Relaxed structures from a DFT study of the etch step *NbBr4 + *Br → NbBr5(g) (the Nb is an adatom, and takes Br from the terrace) on Nb(110) with 3.3 Br per nm² on its terrace

They can include metastable forms and reference structures, such as a clean host or a free molecule. Learned potentials proposed many of the starting structures, and made any amorphous part.

A slab (Br8Nb65), relaxed in r2SCAN+rVV10 with the first 32 atoms held:
73
Lattice="11.4108 0 0 -3.8036 10.7582 0 0 0 22.5" pbc="T T F"
Nb 0.951 1.345 6
Nb 3.804 1.345 6
Nb 6.656 1.345 6
Nb 9.509 1.345 6
Nb 0 4.034 6
Nb 2.853 4.034 6
Nb 5.705 4.034 6
Nb 8.558 4.034 6
Nb -0.951 6.724 6
Nb 1.902 6.724 6
Nb 4.755 6.724 6
Nb 7.607 6.724 6
Nb -1.902 9.413 6
Nb 0.951 9.413 6
Nb 3.804 9.413 6
Nb 6.656 9.413 6
Nb 0 0 8.329
Nb 2.853 0 8.329
Nb 5.705 0 8.329
Nb 8.558 0 8.329
Nb -0.951 2.69 8.329
Nb 1.902 2.69 8.329
Nb 4.755 2.69 8.329
Nb 7.607 2.69 8.329
Nb -1.902 5.379 8.329
Nb 0.951 5.379 8.329
Nb 3.804 5.379 8.329
Nb 6.656 5.379 8.329
Nb -2.853 8.069 8.329
Nb 0 8.069 8.329
Nb 2.853 8.069 8.329
Nb 5.705 8.069 8.329
Nb 0.955 1.33 10.643
Nb -0.046 4.032 10.617
Nb 2.834 4.05 10.62
Nb 8.557 4.067 10.645
Nb 1.899 6.751 10.613
Nb -1.87 9.402 10.637
Nb 0.94 9.4 10.603
Nb 6.671 9.403 10.634
Nb 3.816 9.452 10.593
Nb 3.838 1.343 10.663
Nb 9.512 1.339 10.697
Nb 6.66 1.357 10.693
Nb 5.707 3.999 10.684
Nb -0.966 6.728 10.69
Nb 4.733 6.716 10.663
Nb 7.585 6.714 10.653
Nb 1.834 2.69 12.825
Nb 7.686 2.762 12.903
Nb 3.719 5.399 12.913
Nb 2.904 8.147 12.877
Nb 5.662 8.127 12.9
Nb -3.768 10.674 12.868
Nb 1.921 10.657 12.876
Nb 6.629 5.321 13.025
Nb 0.852 5.392 12.959
Nb 9.404 5.415 12.975
Nb -2.831 8.083 13.025
Nb 0.043 8.121 12.996
Nb -0.874 10.715 13.021
Nb 4.788 10.701 13.036
Nb -0.942 2.717 13.1
Nb 4.768 2.659 13.137
Br 6.685 1.306 14.937
Nb 2.247 4.236 14.912
Br 7.098 7.108 15.021
Br 10.253 0.834 15.079
Br 1.858 6.974 15.058
Br -1.396 9.022 15.108
Br 2.956 1.666 15.181
Br -0.549 4.468 15.214
Br 4.922 4.5 15.239

A slab (Br8Nb65), relaxed in r2SCAN+rVV10 with the first 32 atoms held:
73
Lattice="11.4108 0 0 -3.8036 10.7582 0 0 0 22.5" pbc="T T F"
Nb 0.951 1.345 6
Nb 3.804 1.345 6
Nb 6.656 1.345 6
Nb 9.509 1.345 6
Nb 0 4.034 6
Nb 2.853 4.034 6
Nb 5.705 4.034 6
Nb 8.558 4.034 6
Nb -0.951 6.724 6
Nb 1.902 6.724 6
Nb 4.755 6.724 6
Nb 7.607 6.724 6
Nb -1.902 9.413 6
Nb 0.951 9.413 6
Nb 3.804 9.413 6
Nb 6.656 9.413 6
Nb 0 0 8.329
Nb 2.853 0 8.329
Nb 5.705 0 8.329
Nb 8.558 0 8.329
Nb -0.951 2.69 8.329
Nb 1.902 2.69 8.329
Nb 4.755 2.69 8.329
Nb 7.607 2.69 8.329
Nb -1.902 5.379 8.329
Nb 0.951 5.379 8.329
Nb 3.804 5.379 8.329
Nb 6.656 5.379 8.329
Nb -2.853 8.069 8.329
Nb 0 8.069 8.329
Nb 2.853 8.069 8.329
Nb 5.705 8.069 8.329
Nb 0.95 1.309 10.566
Nb 6.672 1.371 10.648
Nb 0.009 4.033 10.637
Nb 2.824 4.033 10.619
Nb 5.679 4.018 10.594
Nb 4.764 6.759 10.638
Nb -1.887 9.411 10.622
Nb 9.499 1.332 10.654
Nb 3.816 1.354 10.672
Nb 8.583 4.024 10.668
Nb -0.962 6.705 10.668
Nb 1.888 6.74 10.707
Nb 7.624 6.74 10.651
Nb 0.947 9.423 10.666
Nb 3.775 9.421 10.668
Nb 6.654 9.404 10.694
Nb 6.673 5.387 12.782
Nb -0.819 2.615 12.864
Nb 1.879 2.578 12.851
Nb -2.806 8.116 12.882
Nb 2.813 8.167 12.928
Nb -0.998 10.733 12.923
Nb 4.712 10.75 12.906
Nb 0.065 0.015 12.975
Nb 5.764 0.091 12.983
Nb 4.723 2.784 12.97
Nb 0.908 5.303 12.958
Nb 3.78 5.457 12.969
Nb 7.608 2.703 13.082
Nb -0.074 8.017 13.067
Nb 5.652 8.087 13.121
Nb -1.82 5.314 13.157
Nb 5.433 4.704 14.933
Br 2.819 3.806 15.028
Br 0.6 9.748 15.009
Br 9.346 3.331 15.095
Br 7.621 6.542 15.067
Br 6.195 10.042 15.078
Br -0.172 6.33 15.182
Br 4.041 7.107 15.241
Br 6.072 2.113 15.284

A slab (Br8Nb65), relaxed in r2SCAN+rVV10 with the first 32 atoms held:
73
Lattice="11.4108 0 0 -3.8036 10.7582 0 0 0 22.5" pbc="T T F"
Nb 0.951 1.345 6
Nb 3.804 1.345 6
Nb 6.656 1.345 6
Nb 9.509 1.345 6
Nb 0 4.034 6
Nb 2.853 4.034 6
Nb 5.705 4.034 6
Nb 8.558 4.034 6
Nb -0.951 6.724 6
Nb 1.902 6.724 6
Nb 4.755 6.724 6
Nb 7.607 6.724 6
Nb -1.902 9.413 6
Nb 0.951 9.413 6
Nb 3.804 9.413 6
Nb 6.656 9.413 6
Nb 0 0 8.329
Nb 2.853 0 8.329
Nb 5.705 0 8.329
Nb 8.558 0 8.329
Nb -0.951 2.69 8.329
Nb 1.902 2.69 8.329
Nb 4.755 2.69 8.329
Nb 7.607 2.69 8.329
Nb -1.902 5.379 8.329
Nb 0.951 5.379 8.329
Nb 3.804 5.379 8.329
Nb 6.656 5.379 8.329
Nb -2.853 8.069 8.329
Nb 0 8.069 8.329
Nb 2.853 8.069 8.329
Nb 5.705 8.069 8.329
Nb 3.814 1.332 10.634
Nb 6.67 1.301 10.606
Nb 0.956 1.363 10.576
Nb -0.006 4.023 10.609
Nb 5.741 4.024 10.599
Nb 8.604 4.035 10.607
Nb -1.921 9.415 10.637
Nb 3.816 9.42 10.643
Nb 9.51 1.329 10.678
Nb 2.841 4.067 10.689
Nb -0.943 6.747 10.671
Nb 1.89 6.732 10.709
Nb 4.717 6.711 10.669
Nb 7.618 6.724 10.679
Nb 0.936 9.402 10.676
Nb 6.634 9.408 10.666
Nb 4.824 2.641 12.809
Nb 6.732 5.308 12.848
Nb 2.752 0.019 12.892
Nb 0.039 0.086 12.897
Nb -0.813 2.661 12.934
Nb 1.87 2.672 12.935
Nb 0.849 5.326 12.872
Nb 2.871 8.161 12.89
Nb 7.703 2.602 12.956
Nb 5.627 7.996 13.018
Nb -2.881 8.153 12.964
Nb 4.792 10.644 13.022
Nb 5.722 0.004 13.088
Nb -1.865 5.397 13.08
Nb 3.792 5.402 13.122
Nb -0.082 8.113 13.143
Nb 6.197 3.532 14.876
Br 1.903 6.704 14.932
Br 6.638 9.564 14.982
Br 3.432 3.326 15.114
Br 9.105 3.654 15.114
Br -1.74 7.117 15.15
Br 0.268 10.044 15.099
Br 7.174 0.932 15.211
Br 5.576 6.155 15.216

A slab (Br3Nb64), relaxed in r2SCAN+rVV10 with the first 32 atoms held:
67
Lattice="11.4108 0 0 -3.8036 10.7582 0 0 0 22.5" pbc="T T F"
Nb 0.951 1.345 6
Nb 3.804 1.345 6
Nb 6.656 1.345 6
Nb 9.509 1.345 6
Nb 0 4.034 6
Nb 2.853 4.034 6
Nb 5.705 4.034 6
Nb 8.558 4.034 6
Nb -0.951 6.724 6
Nb 1.902 6.724 6
Nb 4.755 6.724 6
Nb 7.607 6.724 6
Nb -1.902 9.413 6
Nb 0.951 9.413 6
Nb 3.804 9.413 6
Nb 6.656 9.413 6
Nb 0 0 8.329
Nb 2.853 0 8.329
Nb 5.705 0 8.329
Nb 8.558 0 8.329
Nb -0.951 2.69 8.329
Nb 1.902 2.69 8.329
Nb 4.755 2.69 8.329
Nb 7.607 2.69 8.329
Nb -1.902 5.379 8.329
Nb 0.951 5.379 8.329
Nb 3.804 5.379 8.329
Nb 6.656 5.379 8.329
Nb -2.853 8.069 8.329
Nb 0 8.069 8.329
Nb 2.853 8.069 8.329
Nb 5.705 8.069 8.329
Nb 0.944 1.378 10.608
Nb 6.659 1.352 10.623
Nb -0.012 4.03 10.603
Nb 5.719 4.022 10.631
Nb 8.562 4.03 10.64
Nb 4.756 6.697 10.633
Nb 3.796 1.344 10.664
Nb 9.498 1.339 10.652
Nb 2.86 4.043 10.673
Nb -0.938 6.712 10.653
Nb 1.908 6.735 10.718
Nb 7.625 6.728 10.668
Nb -1.916 9.42 10.696
Nb 0.943 9.404 10.734
Nb 3.806 9.426 10.658
Nb 6.649 9.413 10.694
Nb 8.502 0.025 12.93
Nb 0.02 0.117 12.93
Nb 2.754 0.074 12.918
Nb 1.865 2.705 12.868
Nb 4.775 2.691 12.859
Nb 7.603 2.655 12.894
Nb 10.438 2.716 12.868
Nb 0.898 5.32 12.935
Nb 3.906 5.347 12.942
Nb 6.694 5.334 12.869
Nb -1.862 5.37 12.892
Nb 5.655 7.974 12.918
Nb -2.82 8.061 12.918
Nb 5.759 0.047 12.957
Nb -0.088 8.009 13.001
Nb 2.95 8.111 12.957
Br 6.755 9.348 14.926
Br 2.27 6.425 14.964
Br 0.481 9.776 14.981

A slab (Br8Nb65), relaxed in r2SCAN+rVV10 with the first 32 atoms held:
73
Lattice="11.4108 0 0 -3.8036 10.7582 0 0 0 22.5" pbc="T T F"
Nb 0.951 1.345 6
Nb 3.804 1.345 6
Nb 6.656 1.345 6
Nb 9.509 1.345 6
Nb 0 4.034 6
Nb 2.853 4.034 6
Nb 5.705 4.034 6
Nb 8.558 4.034 6
Nb -0.951 6.724 6
Nb 1.902 6.724 6
Nb 4.755 6.724 6
Nb 7.607 6.724 6
Nb -1.902 9.413 6
Nb 0.951 9.413 6
Nb 3.804 9.413 6
Nb 6.656 9.413 6
Nb 0 0 8.329
Nb 2.853 0 8.329
Nb 5.705 0 8.329
Nb 8.558 0 8.329
Nb -0.951 2.69 8.329
Nb 1.902 2.69 8.329
Nb 4.755 2.69 8.329
Nb 7.607 2.69 8.329
Nb -1.902 5.379 8.329
Nb 0.951 5.379 8.329
Nb 3.804 5.379 8.329
Nb 6.656 5.379 8.329
Nb -2.853 8.069 8.329
Nb 0 8.069 8.329
Nb 2.853 8.069 8.329
Nb 5.705 8.069 8.329
Nb 0.94 1.317 10.627
Nb 3.834 1.387 10.643
Nb 0 4.034 10.614
Nb 7.577 6.681 10.643
Nb -0.94 6.751 10.627
Nb -1.902 9.414 10.641
Nb 0.929 9.394 10.627
Nb 3.804 9.413 10.615
Nb 6.678 9.433 10.626
Nb 6.688 1.317 10.659
Nb 9.508 1.345 10.728
Nb 5.705 4.034 10.67
Nb 8.594 4.013 10.659
Nb 2.817 4.055 10.659
Nb 1.902 6.723 10.728
Nb 4.723 6.751 10.66
Nb 2.869 0.022 12.889
Nb 4.721 2.641 12.937
Nb 1.821 2.66 12.858
Nb -1.82 5.408 12.857
Nb 6.691 5.427 12.937
Nb 8.541 8.046 12.889
Nb 5.707 8.154 12.858
Nb 1.902 10.672 12.857
Nb -0.856 2.688 13.007
Nb 7.585 2.706 13.017
Nb 0.857 5.38 13.006
Nb 3.826 5.363 13.018
Nb -0.05 8.104 13.012
Nb 2.821 8.157 13.006
Nb -3.753 10.722 13.012
Nb 4.788 10.67 13.007
Nb 5.707 4.032 15.029
Br -1.901 9.413 14.964
Br 10.025 0.981 15.074
Br 6.219 1.366 15.062
Br 3.023 3.625 15.063
Br 8.391 4.441 15.063
Br 5.197 6.699 15.063
Br 1.39 7.086 15.073
Br 5.707 4.033 17.598

A slab (Br8Nb65), relaxed in r2SCAN+rVV10 with the first 32 atoms held:
73
Lattice="11.4108 0 0 -3.8036 10.7582 0 0 0 22.5" pbc="T T F"
Nb 0.951 1.345 6
Nb 3.804 1.345 6
Nb 6.656 1.345 6
Nb 9.509 1.345 6
Nb 0 4.034 6
Nb 2.853 4.034 6
Nb 5.705 4.034 6
Nb 8.558 4.034 6
Nb -0.951 6.724 6
Nb 1.902 6.724 6
Nb 4.755 6.724 6
Nb 7.607 6.724 6
Nb -1.902 9.413 6
Nb 0.951 9.413 6
Nb 3.804 9.413 6
Nb 6.656 9.413 6
Nb 0 0 8.329
Nb 2.853 0 8.329
Nb 5.705 0 8.329
Nb 8.558 0 8.329
Nb -0.951 2.69 8.329
Nb 1.902 2.69 8.329
Nb 4.755 2.69 8.329
Nb 7.607 2.69 8.329
Nb -1.902 5.379 8.329
Nb 0.951 5.379 8.329
Nb 3.804 5.379 8.329
Nb 6.656 5.379 8.329
Nb -2.853 8.069 8.329
Nb 0 8.069 8.329
Nb 2.853 8.069 8.329
Nb 5.705 8.069 8.329
Nb 2.855 3.995 10.598
Nb 8.565 4.014 10.65
Nb -0.008 4.087 10.64
Nb 4.771 6.712 10.648
Nb 7.596 6.727 10.639
Nb 1.888 6.76 10.643
Nb -1.91 9.393 10.629
Nb 3.791 9.393 10.616
Nb 6.655 9.442 10.596
Nb 3.827 1.3 10.657
Nb 9.505 1.349 10.654
Nb 0.951 1.357 10.713
Nb 6.669 1.357 10.664
Nb 5.74 4.022 10.685
Nb -0.977 6.724 10.677
Nb 0.965 9.422 10.682
Nb 3.842 5.428 12.809
Nb 1.922 2.691 12.942
Nb 1.008 5.449 12.899
Nb 5.776 8.136 12.912
Nb 8.481 8.125 12.931
Nb -1.02 10.689 12.872
Nb 4.718 10.698 12.885
Nb 4.797 2.652 13.025
Nb 7.682 2.657 13.017
Nb -0.941 2.779 12.969
Nb 6.73 5.357 13.014
Nb 9.425 5.382 12.961
Nb 2.884 8.129 13.032
Nb 1.995 10.691 12.99
Nb 7.562 10.717 12.962
Nb -0.018 8.089 13.101
Br 9.576 1.197 14.964
Nb 3.17 4.133 14.966
Br 4.611 6.881 14.974
Br 3.318 1.456 15.051
Br 6.337 3.667 15.142
Br 0.498 3.924 15.077
Br -1.597 7.048 15.061
Br 1.47 9.084 15.143
Br 3.379 4.425 17.492

A slab (Br8Nb65), relaxed in r2SCAN+rVV10 with the first 32 atoms held:
73
Lattice="11.4108 0 0 -3.8036 10.7582 0 0 0 22.5" pbc="T T F"
Nb 0.951 1.345 6
Nb 3.804 1.345 6
Nb 6.656 1.345 6
Nb 9.509 1.345 6
Nb 0 4.034 6
Nb 2.853 4.034 6
Nb 5.705 4.034 6
Nb 8.558 4.034 6
Nb -0.951 6.724 6
Nb 1.902 6.724 6
Nb 4.755 6.724 6
Nb 7.607 6.724 6
Nb -1.902 9.413 6
Nb 0.951 9.413 6
Nb 3.804 9.413 6
Nb 6.656 9.413 6
Nb 0 0 8.329
Nb 2.853 0 8.329
Nb 5.705 0 8.329
Nb 8.558 0 8.329
Nb -0.951 2.69 8.329
Nb 1.902 2.69 8.329
Nb 4.755 2.69 8.329
Nb 7.607 2.69 8.329
Nb -1.902 5.379 8.329
Nb 0.951 5.379 8.329
Nb 3.804 5.379 8.329
Nb 6.656 5.379 8.329
Nb -2.853 8.069 8.329
Nb 0 8.069 8.329
Nb 2.853 8.069 8.329
Nb 5.705 8.069 8.329
Nb 3.815 1.34 10.645
Nb 9.526 1.31 10.592
Nb 0.972 1.381 10.637
Nb 2.837 4.019 10.592
Nb 8.569 4.022 10.624
Nb 1.879 6.747 10.632
Nb -1.918 9.39 10.637
Nb 0.959 9.431 10.622
Nb 6.652 9.419 10.645
Nb 6.656 1.329 10.684
Nb 5.741 4.04 10.674
Nb -0.032 4.068 10.662
Nb -0.959 6.723 10.705
Nb 4.744 6.723 10.655
Nb 7.605 6.737 10.673
Nb 3.807 9.401 10.729
Nb 3.803 5.446 12.805
Nb 0.013 0.016 12.918
Nb 7.749 2.626 12.872
Nb 10.428 2.623 12.887
Nb 1.883 2.705 12.914
Nb 0.024 8.155 12.937
Nb -0.956 10.745 12.867
Nb 1.862 10.706 12.94
Nb 8.616 0.041 13.02
Nb 4.75 2.743 13.019
Nb 0.972 5.447 13.005
Nb 6.739 5.393 13.035
Nb 9.415 5.376 12.97
Nb 5.764 8.095 13.006
Nb 8.511 8.06 13.019
Nb 2.768 8.106 13.056
Nb 2.893 4.256 14.932
Br 3.33 1.524 15.04
Br 6.515 3.486 15.047
Br 0.254 3.669 15.031
Br 4.798 6.554 15.016
Br -1.234 7.008 15.003
Br 7.073 9.319 15.072
Br 3.279 9.966 15.094
Br 3.05 4.476 17.463
